Relaxed structures from a DFT study of interstitial H in amorphous In-Ga-Zn oxide (In:Ga:Zn = 1:2:1)

They can include metastable forms and reference structures, such as a clean host or a free molecule. Learned potentials proposed many of the starting structures, and made any amorphous part.

A periodic cell (Ga36HIn18O99Zn18, charge -1), relaxed in r2SCAN:
172
Lattice="12.8631 0 0 0 12.8631 0 0 0 12.8631" pbc="T T T"
O 5.088 12.226 0.078
In 4.009 1.185 0.198
O 9.888 5.007 0.368
In 3.1 9.686 0.399
O 7.133 9.837 0.441
O 12.558 9.787 0.365
O 3.588 5.218 0.474
Zn 0.225 1.937 0.57
O 6.855 4.915 0.626
O 11.931 7.184 0.557
O 2.051 7.828 0.582
O 8.335 7.33 0.744
Ga 10.221 3.013 0.801
O 12.147 3.85 0.751
O 2.191 2.287 0.857
O 4.856 2.814 1.235
Ga 6.72 3.128 1.216
Ga 0.406 8.355 1.236
In 6.27 8.217 1.345
O 0.147 12.565 1.444
O 11.314 1.694 1.567
O 8.498 2.606 1.564
Ga 3.1 3.754 1.556
In 10.224 6.899 1.764
Ga 4.983 11.574 1.795
O 9.787 11.921 1.786
O 4.716 9.724 1.942
O 3.455 12.794 1.985
O 1.571 4.972 2.133
H 1.824 5.903 2.09
O 2.002 10.346 2.074
Ga 11.339 0.005 2.315
Ga 1.696 12.101 2.349
Ga 12.637 4.473 2.402
O 10.301 8.708 2.868
O 6.222 12.263 2.883
O 0.365 8.335 3.047
O 11.559 5.765 3.124
O 6.142 7.235 3.139
In 8.204 11.685 3.216
O 6.665 3.668 3.294
O 8.903 6.317 3.304
Zn 3.046 1.351 3.417
O 3.294 3.317 3.435
Zn 7.079 5.583 3.419
Zn 8.391 2.42 3.507
O 0.098 3.261 3.741
Zn 2.054 9.235 3.694
O 1.482 0.324 3.782
Zn 8.68 8.31 3.824
Ga 11.765 9.307 3.771
O 7.273 9.716 3.832
O 11.126 0.637 4.05
O 3.409 7.929 4.04
O 11.973 11.112 3.992
O 9.982 3.408 4.059
O 8.173 0.704 4.238
In 5.225 8.953 4.163
Ga 11.488 2.397 4.434
Ga 9.879 5.211 4.458
In 5.101 3.297 4.62
Zn 1.778 3.937 4.589
Zn 5.35 12.323 4.635
Zn 12.675 6.567 4.676
O 4.236 10.739 4.836
O 4.413 1.188 4.87
O 9.337 11.002 4.919
O 1.55 5.797 5.07
Zn 0.692 12.105 5.091
Ga 3.163 6.65 5.302
O 12.103 8.333 5.349
O 1.601 10.285 5.276
Ga 10.76 12.091 5.275
O 8.171 5.2 5.448
O 4.522 5.341 5.434
O 11.11 5.654 5.74
O 8.935 8.245 5.835
In 7.75 10.045 5.961
O 6.707 11.953 5.998
Ga 7.987 0.594 6.085
O 2.082 2.694 6.129
O 11.813 2.348 6.248
O 6.128 8.374 6.156
O 7.238 2.348 6.345
Ga 3.063 10.918 6.352
Ga 3.396 1.39 6.479
O 12.202 12.253 6.536
O 2.313 12.691 6.545
O 9.765 0.337 6.619
In 7.535 6.829 6.587
Zn 10.676 8.001 6.648
Zn 0.305 9.647 6.554
O 4.712 3.028 6.728
Zn 8.134 3.938 6.935
O 3.377 7.6 6.916
Ga 0.574 2.761 7.125
Ga 4.751 4.835 7.222
Ga 11.401 0.929 7.448
Ga 11.141 5.013 7.465
O 4.483 10.715 7.595
O 6.509 5.217 7.703
O 11.7 9.373 7.713
Ga 6.028 1.934 7.761
O 12.811 4.319 7.815
O 1.631 10.526 7.838
O 4.549 0.703 7.874
In 4.993 8.755 7.936
Ga 6.05 11.768 7.946
O 7.228 0.416 8.012
O 7.219 10.2 8.012
O 9.67 4.073 8.073
Ga 1.082 12.397 8.108
O 0.382 1.294 8.207
O 10.963 6.736 8.188
Ga 2.737 6.961 8.527
O 8.256 7.095 8.513
O 3.631 5.313 8.574
O 1.036 6.608 8.915
Zn 8.909 0.369 8.982
O 10.647 1.369 9.12
Zn 12.444 7.794 9.061
Ga 11.358 10.501 9.14
O 9.671 11.465 9.097
O 5.667 2.872 9.27
Ga 8.502 10.069 9.352
O 12.534 11.914 9.355
O 3.164 8.564 9.464
O 2.359 12.508 9.549
Ga 9.741 7.197 9.627
O 5.486 7.537 9.552
Ga 4.123 0.183 9.69
O 2.134 3.173 9.711
In 0.741 4.681 9.746
In 6.883 6.035 9.725
O 10.014 9.055 9.742
O 5.571 11.946 9.839
Zn 3.945 3.73 9.901
In 1.907 10.229 9.914
In 9.887 3.221 10.035
O 8.147 1.856 10.135
O 12.74 9.393 10.218
Zn 11.671 0.495 10.515
Zn 1.767 1.479 10.532
O 11.69 4.135 10.509
Ga 6.744 3.142 10.73
O 7.429 9.651 10.726
O 8.095 4.507 10.789
O 11.217 6.945 10.802
O 3.786 1.426 11.021
O 5.417 4.662 10.979
Ga 4.348 7.878 11.021
O 8.407 7.035 11.118
O 0.352 0.935 11.694
O 1.072 5.531 11.676
O 4.484 9.593 11.725
In 6.181 11.002 11.688
In 11.456 8.766 11.796
O 11.08 11.983 11.832
Ga 8.333 1.253 11.942
O 2.018 10.891 11.884
O 9.924 2.218 12.009
O 8.162 12.32 12.133
In 11.863 5.407 12.167
Ga 2.554 6.483 12.167
Ga 8.194 8.695 12.178
O 6.768 2.202 12.354
In 0.188 11.675 12.4
Ga 8.319 5.686 12.495
O 5.635 7.202 12.464
O 9.748 9.612 12.553
Ga 5.266 5.415 12.66
Ga 9.636 11.432 12.827

A periodic cell (Ga36HIn18O99Zn18, charge -1), relaxed in HSE06:
172
Lattice="12.8631 0 0 0 12.8631 0 0 0 12.8631" pbc="T T T"
O 5.111 12.233 0.076
In 4.016 1.178 0.189
O 9.878 5.013 0.365
In 3.078 9.684 0.387
O 7.116 9.826 0.426
O 12.557 9.779 0.35
Zn 0.22 1.978 0.525
O 3.585 5.207 0.467
O 6.842 4.926 0.612
O 11.907 7.19 0.564
O 2.037 7.836 0.573
O 12.147 3.873 0.741
O 8.345 7.334 0.745
O 2.2 2.284 0.833
Ga 10.193 3.042 0.786
O 4.861 2.798 1.226
Ga 6.715 3.139 1.19
Ga 0.391 8.351 1.232
In 6.246 8.226 1.329
O 11.303 1.738 1.544
Ga 3.102 3.74 1.541
O 0.12 12.555 1.458
O 8.481 2.639 1.571
In 10.217 6.894 1.78
Ga 4.987 11.57 1.783
O 9.775 11.939 1.785
O 4.705 9.729 1.922
O 3.454 12.79 1.96
O 1.569 4.952 2.129
H 1.828 5.878 2.119
O 2.008 10.361 2.059
Ga 11.307 0.062 2.273
Ga 1.689 12.109 2.336
Ga 12.631 4.469 2.399
O 10.32 8.689 2.889
O 6.226 12.242 2.879
O 0.379 8.35 3.037
O 11.558 5.755 3.125
O 6.135 7.255 3.116
In 8.205 11.711 3.231
O 6.639 3.691 3.309
O 8.905 6.312 3.319
Zn 3.064 1.325 3.412
O 3.291 3.299 3.419
Zn 7.072 5.602 3.398
Zn 8.364 2.446 3.514
O 0.082 3.256 3.737
Zn 2.071 9.239 3.679
O 1.499 0.3 3.785
Zn 8.695 8.322 3.841
Ga 11.784 9.27 3.8
O 7.277 9.72 3.852
O 11.143 0.62 4.032
O 9.974 3.401 4.08
O 3.427 7.936 4.06
O 11.983 11.054 4.095
O 8.158 0.723 4.241
In 5.239 8.953 4.169
Ga 11.478 2.388 4.438
Ga 9.868 5.202 4.477
In 5.072 3.309 4.607
Zn 1.774 3.911 4.579
Zn 5.369 12.323 4.638
Zn 12.669 6.515 4.707
O 4.262 10.734 4.84
O 4.418 1.192 4.869
O 9.32 11.032 4.92
O 1.564 5.777 5.055
Zn 0.697 12.076 5.089
Ga 3.162 6.644 5.299
O 1.634 10.269 5.282
Ga 10.776 12.079 5.277
O 4.511 5.333 5.431
O 12.129 8.285 5.364
O 8.184 5.221 5.479
O 11.114 5.619 5.75
O 8.939 8.261 5.853
In 7.756 10.056 5.96
O 6.72 11.961 6.005
Ga 7.998 0.595 6.089
O 2.092 2.693 6.143
O 11.827 2.336 6.244
O 6.13 8.365 6.169
Ga 3.08 10.922 6.346
O 7.274 2.338 6.397
Ga 3.405 1.386 6.476
O 12.211 12.272 6.547
O 2.33 12.685 6.545
O 9.772 0.332 6.619
In 7.546 6.844 6.603
Zn 0.333 9.619 6.551
O 4.739 3.029 6.708
Zn 10.687 8.008 6.661
O 3.36 7.577 6.923
Zn 8.134 3.954 6.957
Ga 0.578 2.752 7.128
Ga 4.764 4.83 7.213
Ga 11.408 0.93 7.447
Ga 11.145 5.009 7.482
O 4.504 10.697 7.582
O 6.504 5.239 7.706
O 11.715 9.374 7.703
Ga 6.036 1.923 7.772
O 12.806 4.297 7.835
O 1.639 10.527 7.837
O 4.543 0.719 7.88
In 4.957 8.732 7.916
O 7.221 0.398 8.033
O 7.263 10.214 8.001
Ga 6.07 11.744 7.955
O 9.683 4.068 8.087
Ga 1.087 12.392 8.097
O 0.394 1.29 8.209
O 10.956 6.731 8.198
Ga 2.727 6.942 8.537
O 8.256 7.074 8.522
O 3.639 5.308 8.559
O 1.028 6.581 8.913
Zn 8.923 0.375 8.962
O 10.662 1.37 9.12
Zn 12.436 7.769 9.086
Ga 11.368 10.491 9.126
O 9.696 11.472 9.118
O 5.671 2.882 9.267
Ga 8.517 10.089 9.358
O 12.553 11.892 9.354
O 5.475 7.557 9.542
O 3.135 8.556 9.461
O 2.36 12.498 9.539
Ga 9.73 7.204 9.633
Ga 4.12 0.164 9.679
In 6.869 6.054 9.725
O 10.011 9.055 9.721
O 2.133 3.189 9.764
In 0.73 4.668 9.763
O 5.557 11.921 9.833
Zn 3.949 3.747 9.889
In 1.876 10.224 9.906
In 9.896 3.222 10.035
O 8.157 1.877 10.119
O 12.723 9.38 10.217
Zn 11.687 0.467 10.499
Zn 1.783 1.462 10.531
O 11.678 4.156 10.52
Ga 6.756 3.168 10.714
O 7.442 9.679 10.728
O 8.093 4.532 10.78
O 11.194 6.959 10.817
O 3.789 1.388 11.023
O 5.424 4.687 10.965
Ga 4.332 7.886 11.01
O 8.387 7.051 11.121
O 0.357 0.927 11.693
O 1.052 5.553 11.671
O 4.465 9.594 11.727
In 6.159 10.987 11.68
In 11.443 8.775 11.799
Ga 8.323 1.263 11.916
O 1.988 10.875 11.871
O 11.089 11.999 11.857
O 9.899 2.24 12.006
O 8.167 12.339 12.129
In 11.856 5.426 12.169
Ga 2.542 6.483 12.173
Ga 8.191 8.704 12.179
O 6.776 2.227 12.332
In 0.183 11.675 12.418
Ga 8.313 5.702 12.492
O 5.619 7.213 12.467
O 9.741 9.631 12.537
Ga 5.255 5.429 12.644
Ga 9.63 11.448 12.821
